Relaxed point defects in K5Ba3Hf4Bi4O24 (P-43m)

Each is one defect in a periodic cell, named by the atoms that it adds and removes. Nearby atoms may have rearranged, and its site needn't be the most stable one. Unless it was free, the lattice is the bulk crystal's, which may come from another functional.

One O vacancy (Ba6Bi8Hf8K10O47), relaxed in r2SCAN:
79
Lattice="8.3291 8.3291 0 8.3291 0 8.3291 -16.6582 -16.6582 -16.6582" pbc="T T T"
O -10.446 -10.446 -16.648
Hf -14.593 -14.593 -14.806
O -10.427 -12.483 -14.58
Hf -10.394 -10.394 -14.594
O -12.56 -14.576 -14.46
O -8.338 -10.438 -14.548
O -6.22 -8.268 -14.409
Ba -8.343 -12.48 -12.517
K -12.432 -12.432 -12.501
O -10.416 -10.416 -12.51
K -8.392 -8.392 -12.504
O -6.224 -8.29 -10.619
O -4.214 -6.251 -10.566
Hf -10.373 -14.585 -10.413
O -8.333 -14.538 -10.448
O -6.237 -12.489 -10.401
Bi -10.404 -10.404 -10.41
O -8.314 -10.443 -10.444
Hf -6.264 -10.421 -10.415
O -4.178 -10.406 -10.407
O -2.119 -8.311 -10.439
O -2.098 -4.181 -10.413
Bi -6.262 -6.262 -10.252
K -0.033 -4.122 -8.358
O -6.21 -10.448 -8.346
K -4.133 -8.349 -8.299
O -6.214 -6.214 -8.27
O -2.113 -6.212 -8.347
Ba -4.133 -4.133 -8.291
O -2.117 -2.117 -8.325
K -0.035 -0.035 -8.29
Bi -6.251 -10.407 -6.251
O -4.154 -10.427 -6.251
O -2.077 -4.152 -6.257
Hf -2.061 -2.061 -6.28
O -6.207 -8.319 -6.209
O -2.109 -8.338 -6.219
Bi -2.069 -6.255 -6.25
O -4.171 -6.239 -6.249
O -0.008 -2.12 -6.228
Hf 2.069 2.069 -6.222
O 0.061 -6.22 -6.08
O 2.083 -4.231 -6.131
Ba -4.151 -8.343 -4.188
O -2.123 -6.233 -4.151
K -4.156 -4.156 -4.183
Ba -0.075 -4.087 -4.175
O -2.084 -2.084 -4.181
O 2.082 -2.069 -4.153
K -0.004 -0.004 -4.184
O 2.097 2.097 -4.183
O 0.039 -6.224 -2.29
O 2.078 -4.214 -2.237
O -2.114 -8.314 -2.114
O -2.077 -4.178 -2.078
Bi -2.069 -2.069 -2.071
O 0.018 -2.119 -2.11
O 4.148 -2.098 -2.084
Hf 2.073 -2.044 -2.083
O 2.121 -0.004 -2.119
Bi 2.076 2.076 -2.136
O 4.17 2.092 -2.072
Hf 6.237 2.065 -2.086
O 2.117 -2.113 -0.018
K 4.207 -0.033 -0.029
O 2.096 2.096 -0.046
O 6.211 2.119 -0.017
Ba 4.213 4.213 -0.027
K 8.309 4.196 0.03
K 8.281 8.281 -0.034
O 2.09 -4.171 2.08
O 4.177 -2.077 2.072
O 6.209 -0.008 2.101
Bi 6.251 2.078 2.078
O 8.34 2.122 2.121
Bi 10.404 6.26 2.079
Ba 4.242 -0.075 4.154
O 6.26 2.082 4.176
O 10.425 6.206 4.178
